Relaxed crystal structures

NaEuNb2O6 (Fm-3m), relaxed in r2SCAN:
{"group": "Fm-3m", "cell": {"a": 7.98}, "sites": [["Na", "4a", 0, 0, 0], ["Eu", "4b", 0.5, 0.5, 0.5], ["Nb", "8c", 0.25, 0.25, 0.25], ["O", "24d", 0, 0.25, 0.25]]}

NaLaV2O6 (Fm-3m), relaxed in r2SCAN:
{"group": "Fm-3m", "cell": {"a": 7.594}, "sites": [["Na", "4a", 0, 0, 0], ["La", "4b", 0.5, 0.5, 0.5], ["V", "8c", 0.25, 0.25, 0.25], ["O", "24d", 0, 0.25, 0.25]]}

Na2La2TaV3O12 (C2), relaxed in r2SCAN:
{"group": "C2", "cell": {"a": 10.855, "b": 10.918, "c": 7.777, "beta": 90.01}, "sites": [["Na", "2a", 0, 0, 0], ["Na", "2a", 0, 0.4985, 0], ["Na", "4c", 0.2461, 0.7507, 0.4932], ["La", "2b", 0, 0.002, 0.5], ["La", "2b", 0, 0.4884, 0.5], ["La", "4c", 0.2416, 0.7479, 0.9962], ["Ta", "4c", 0.2499, 0.9991, 0.7492], ["V", "4c", 0.0005, 0.2479, 0.7561], ["V", "4c", 0.0018, 0.7483, 0.747], ["V", "4c", 0.2494, 0.4981, 0.7501], ["O", "2a", 0, 0.2347, 0], ["O", "2a", 0, 0.7191, 0], ["O", "2b", 0, 0.2637, 0.5], ["O", "2b", 0, 0.7827, 0.5], ["O", "4c", 0.1084, 0.6085, 0.2833], ["O", "4c", 0.109, 0.8896, 0.7815], ["O", "4c", 0.1145, 0.1047, 0.2609], ["O", "4c", 0.1145, 0.3922, 0.7638], ["O", "4c", 0.1361, 0.6437, 0.7239], ["O", "4c", 0.1366, 0.8545, 0.2235], ["O", "4c", 0.1405, 0.1401, 0.7333], ["O", "4c", 0.1398, 0.3576, 0.2336], ["O", "4c", 0.2408, 0.5224, 0.0007], ["O", "4c", 0.2431, 0.9752, 0.4993]]}

NaYV2O6 (Pmn21), relaxed in r2SCAN:
{"group": "Pmn2_1", "cell": {"a": 7.458, "b": 5.36, "c": 5.232}, "sites": [["Y", "2a", 0, 0.8066, 0.988], ["Na", "2a", 0, 0.2862, 0.5093], ["V", "4b", 0.2507, 0.743, 0.5014], ["O", "2a", 0, 0.2309, 0.0711], ["O", "2a", 0, 0.7303, 0.4117], ["O", "4b", 0.2127, 0.031, 0.7135], ["O", "4b", 0.2952, 0.4563, 0.3022]]}

NaYV2O6 (Pmc21), relaxed in r2SCAN:
{"group": "Pmc2_1", "cell": {"a": 7.523, "b": 5.233, "c": 5.35}, "sites": [["Y", "2a", 0, 0.7341, 0.055], ["Na", "2b", 0.5, 0.7524, 0.9719], ["V", "4c", 0.2628, 0.2401, 0.0028], ["O", "2a", 0, 0.8378, 0.4816], ["O", "2b", 0.5, 0.6907, 0.5163], ["O", "4c", 0.1973, 0.4629, 0.2896], ["O", "4c", 0.2803, 0.0431, 0.7126]]}

NaLaV2O5F (Pmma), relaxed in r2SCAN:
{"group": "Pmma", "cell": {"a": 5.394, "b": 7.841, "c": 5.403}, "sites": [["Na", "2e", 0.25, 0, 0.242], ["La", "2f", 0.25, 0.5, 0.2568], ["V", "4k", 0.25, 0.2519, 0.7577], ["O", "2f", 0.25, 0.5, 0.8069], ["O", "4g", 0, 0.2284, 0], ["O", "4h", 0, 0.2864, 0.5], ["F", "2e", 0.25, 0, 0.677]]}

Na2CaLaV4O10F2 (Pm), relaxed in r2SCAN:
{"group": "Pm", "cell": {"a": 5.336, "b": 7.776, "c": 5.342, "beta": 90.1}, "sites": [["La", "1a", 0.0127, 0, 0.7417], ["Ca", "1a", 0.5178, 0, 0.2621], ["Na", "1b", 0.9888, 0.5, 0.7589], ["Na", "1b", 0.4885, 0.5, 0.2418], ["V", "2c", 0.0012, 0.245, 0.2439], ["V", "2c", 0.503, 0.2445, 0.7574], ["O", "1a", 0.511, 0, 0.8195], ["O", "1a", 0.9878, 0, 0.1946], ["F", "1b", 0.5041, 0.5, 0.6766], ["F", "1b", 0.0271, 0.5, 0.3234], ["O", "2c", 0.2634, 0.2086, 0.4788], ["O", "2c", 0.7616, 0.2197, 0.5192], ["O", "2c", 0.7467, 0.2788, 0.0205], ["O", "2c", 0.2424, 0.272, 0.9749]]}

NaScV2O6 (Pmc21), relaxed in r2SCAN:
{"group": "Pmc2_1", "cell": {"a": 7.442, "b": 5.052, "c": 5.309}, "sites": [["Sc", "2a", 0, 0.7282, 0.07], ["Na", "2b", 0.5, 0.7581, 0.9488], ["V", "4c", 0.2593, 0.2389, -0.0063], ["O", "2a", 0, 0.8732, 0.4528], ["O", "2b", 0.5, 0.6825, 0.5135], ["O", "4c", 0.1801, 0.4483, 0.2974], ["O", "4c", 0.2837, 0.0591, 0.6929]]}

Na2La2TiV3O12 (R32), relaxed in r2SCAN:
{"group": "R32", "cell": {"a": 10.799, "c": 13.19}, "sites": [["Na", "3a", 0, 0, 0], ["Na", "9d", 0.5003, 0, 0], ["La", "3b", 0, 0, 0.5], ["La", "9e", 0.5006, 0, 0.5], ["Ti", "6c", 0, 0, 0.2504], ["V", "18f", 0.3335, 0.1666, 0.4161], ["O", "18f", 0.1684, 0.1058, 0.3342], ["O", "18f", 0.8317, 0.8952, 0.1659], ["O", "9d", 0.7711, 0, 0], ["O", "9d", 0.271, 0, 0], ["O", "9e", 0.2296, 0, 0.5], ["O", "9e", 0.7294, 0, 0.5]]}

Na4SrLa3Ta2V6O24 (R32), relaxed in r2SCAN:
{"group": "R32", "cell": {"a": 10.922, "c": 13.309}, "sites": [["Na", "3a", 0, 0, 0], ["Na", "9d", 0.5014, 0, 0], ["Sr", "3b", 0, 0, 0.5], ["La", "9e", 0.5016, 0, 0.5], ["Ta", "6c", 0, 0, 0.2522], ["V", "18f", 0.3328, 0.165, 0.417], ["O", "18f", 0.1698, 0.1099, 0.3318], ["O", "18f", 0.8335, 0.8922, 0.1655], ["O", "9d", 0.7727, 0, 0], ["O", "9d", 0.2722, 0, 0], ["O", "9e", 0.2332, 0, 0.5], ["O", "9e", 0.7269, 0, 0.5]]}

Na4SrLa3V6W2O24 (C2), relaxed in r2SCAN:
{"group": "C2", "cell": {"a": 10.931, "b": 10.94, "c": 7.618, "beta": 90.01}, "sites": [["Na", "2a", 0, 0, 0], ["Na", "2a", 0, 0.4982, 0], ["Na", "4c", 0.2473, 0.2494, 0.5026], ["Sr", "2b", 0, 0.4999, 0.5], ["La", "2b", 0, 0.0044, 0.5], ["La", "4c", 0.2476, 0.2556, 0.0088], ["V", "4c", 0.0003, 0.2508, 0.2513], ["V", "4c", 0.0012, 0.7505, 0.2497], ["V", "4c", 0.248, 0.5037, 0.2505], ["W", "4c", 0.2481, 0.5012, 0.748], ["O", "2a", 0, 0.224, 0], ["O", "2a", 0, 0.7297, 0], ["O", "2b", 0, 0.2712, 0.5], ["O", "2b", 0, 0.7732, 0.5], ["O", "4c", 0.1191, 0.1204, 0.7187], ["O", "4c", 0.1228, 0.3779, 0.2157], ["O", "4c", 0.1232, 0.8826, 0.2243], ["O", "4c", 0.1241, 0.6218, 0.7293], ["O", "4c", 0.1301, 0.374, 0.7789], ["O", "4c", 0.1319, 0.1285, 0.279], ["O", "4c", 0.1317, 0.8755, 0.7747], ["O", "4c", 0.1343, 0.6275, 0.2696], ["O", "4c", 0.2472, 0.0269, 0.0041], ["O", "4c", 0.2495, 0.4736, 0.5035]]}

Na4SrLa3Ta2V6O24 (C2), relaxed in r2SCAN:
{"group": "C2", "cell": {"a": 10.872, "b": 10.914, "c": 7.749, "beta": 90}, "sites": [["Na", "2a", 0, -0.001, 0], ["Na", "2a", 0, 0.5, 0], ["Na", "4c", 0.2493, 0.7538, 0.9956], ["Sr", "2b", 0, 0.003, 0.5], ["La", "2b", 0, 0.5044, 0.5], ["La", "4c", 0.249, 0.7521, 0.5055], ["Ta", "4c", 0.2486, 1.003, 0.769], ["V", "4c", 0.0018, 0.2529, 0.7648], ["V", "4c", -0.0042, 0.7553, 0.7635], ["V", "4c", 0.2496, 0.5012, 0.7519], ["O", "2a", 0, 0.2342, 0], ["O", "2a", 0, 0.7286, 0], ["O", "2b", 0, 0.2806, 0.5], ["O", "2b", 0, 0.7738, 0.5], ["O", "4c", 0.1264, 0.6305, 0.2844], ["O", "4c", 0.1286, 0.8725, 0.7729], ["O", "4c", 0.1292, 0.1312, 0.2797], ["O", "4c", 0.13, 0.3775, 0.7657], ["O", "4c", 0.1212, 0.6272, 0.7123], ["O", "4c", 0.1207, 0.8761, 0.2328], ["O", "4c", 0.1241, 0.129, 0.7197], ["O", "4c", 0.1202, 0.3816, 0.2313], ["O", "4c", 0.2498, 0.5319, 0.9927], ["O", "4c", 0.2511, 0.9788, 0.5025]]}

Na4SrLa3Ta2V6O24 (P1), relaxed in r2SCAN:
{"group": "P1", "cell": {"a": 5.416, "b": 15.55, "c": 5.426, "alpha": 90.04, "beta": 90.2, "gamma": 90.24}, "sites": [["La", "1a", 0.015, 0, 0.745], ["La", "1a", 0.515, 0.0002, 0.2502], ["Na", "1a", 0.998, 0.2418, 0.7456], ["Na", "1a", 0.5018, 0.2422, 0.2509], ["Na", "1a", 0.0169, 0.5002, 0.7467], ["Na", "1a", 0.5136, 0.5017, 0.243], ["La", "1a", 0.9985, 0.7357, 0.7429], ["Sr", "1a", 0.4971, 0.7393, 0.2445], ["V", "1a", 0.0158, 0.1245, 0.242], ["V", "1a", 0.5136, 0.1281, 0.7529], ["Ta", "1a", 0.0072, 0.3658, 0.2508], ["Ta", "1a", 0.5063, 0.3727, 0.747], ["V", "1a", -0.0047, 0.6108, 0.2411], ["V", "1a", 0.4976, 0.6157, 0.7396], ["V", "1a", 0.0042, 0.8684, 0.2433], ["V", "1a", 0.505, 0.8686, 0.7498], ["O", "1a", 0.5028, -0.0046, 0.796], ["O", "1a", 1.0082, -0.004, 0.1994], ["O", "1a", 0.5141, 0.2467, 0.6965], ["O", "1a", 0.0134, 0.2454, 0.3017], ["O", "1a", 0.4972, 0.4981, 0.7974], ["O", "1a", 1.0011, 0.5008, 0.199], ["O", "1a", 0.5112, 0.7468, 0.7102], ["O", "1a", 0.0043, 0.7464, 0.2932], ["O", "1a", 0.2675, 0.1039, 0.501], ["O", "1a", 0.7666, 0.1041, 0.494], ["O", "1a", 0.7556, 0.1276, -0.0078], ["O", "1a", 0.2561, 0.1295, 1.0022], ["O", "1a", 0.3078, 0.3872, 0.4446], ["O", "1a", 0.8091, 0.3857, 0.5479], ["O", "1a", 0.7043, 0.3613, 0.0505], ["O", "1a", 0.2019, 0.3593, 0.9468], ["O", "1a", 0.2571, 0.6159, 0.4995], ["O", "1a", 0.7615, 0.6135, 0.4991], ["O", "1a", 0.751, 0.6345, -0.0033], ["O", "1a", 0.2417, 0.6359, 0.9915], ["O", "1a", 0.2708, 0.884, 0.4722], ["O", "1a", 0.773, 0.8851, 0.5215], ["O", "1a", 0.7417, 0.8626, 0.0202], ["O", "1a", 0.2349, 0.8607, 0.9685]]}

Na4SrLa3Ta2V6O24 (P1), relaxed in r2SCAN:
{"group": "P1", "cell": {"a": 7.7, "b": 7.72, "c": 7.723, "alpha": 89.88, "beta": 90, "gamma": 89.96}, "sites": [["Na", "1a", 0, 0, 0], ["Na", "1a", 0.0044, 0.5212, 0.9962], ["Na", "1a", 0.4941, 0.9923, 0.9989], ["Na", "1a", 0.5047, 0.529, 0.9984], ["Sr", "1a", 0.0046, 0.5174, 0.5043], ["La", "1a", 0.4988, 0.0023, 0.4969], ["La", "1a", 0.5029, 0.5199, 0.5041], ["La", "1a", 0.9966, 0.0036, 0.494], ["Ta", "1a", 0.2505, 0.2614, 0.2301], ["Ta", "1a", 0.7525, 0.2602, 0.7701], ["V", "1a", 0.2497, 0.7569, 0.764], ["V", "1a", 0.2501, 0.7589, 0.2362], ["V", "1a", 0.2525, 0.2547, 0.7523], ["V", "1a", 0.7504, 0.2703, 0.2476], ["V", "1a", 0.7517, 0.7642, 0.2354], ["V", "1a", 0.7529, 0.7602, 0.7618], ["O", "1a", 0.0009, 0.2689, 0.7871], ["O", "1a", 0.0014, 0.2411, 0.2153], ["O", "1a", 0.0063, 0.7727, 0.2532], ["O", "1a", 0.2129, 0.2312, 0.4983], ["O", "1a", 0.2468, 0.02, 0.7675], ["O", "1a", 0.2456, 0.5115, 0.2807], ["O", "1a", 0.2498, 0.7396, 0.9963], ["O", "1a", 0.2534, 0.7885, 0.5035], ["O", "1a", 0.2608, 0.506, 0.7172], ["O", "1a", 0.2707, 0.0084, 0.2298], ["O", "1a", 0.2972, 0.293, 0.9941], ["O", "1a", 0.4979, 0.749, 0.2543], ["O", "1a", 0.5016, 0.2532, 0.696], ["O", "1a", 0.5012, 0.2681, 0.3041], ["O", "1a", 0.5048, 0.7688, 0.7458], ["O", "1a", 0.7046, 0.2235, 0.0061], ["O", "1a", 0.7342, 0.5107, 0.7715], ["O", "1a", 0.7433, 0.0103, 0.2872], ["O", "1a", 0.7463, 0.7352, 0.4962], ["O", "1a", 0.7515, 0.7802, 0.0045], ["O", "1a", 0.7574, 0.0079, 0.7147], ["O", "1a", 0.7573, 0.4992, 0.2302], ["O", "1a", 0.7891, 0.2776, 0.5007], ["O", "1a", 0.9949, 0.7566, 0.7476]]}
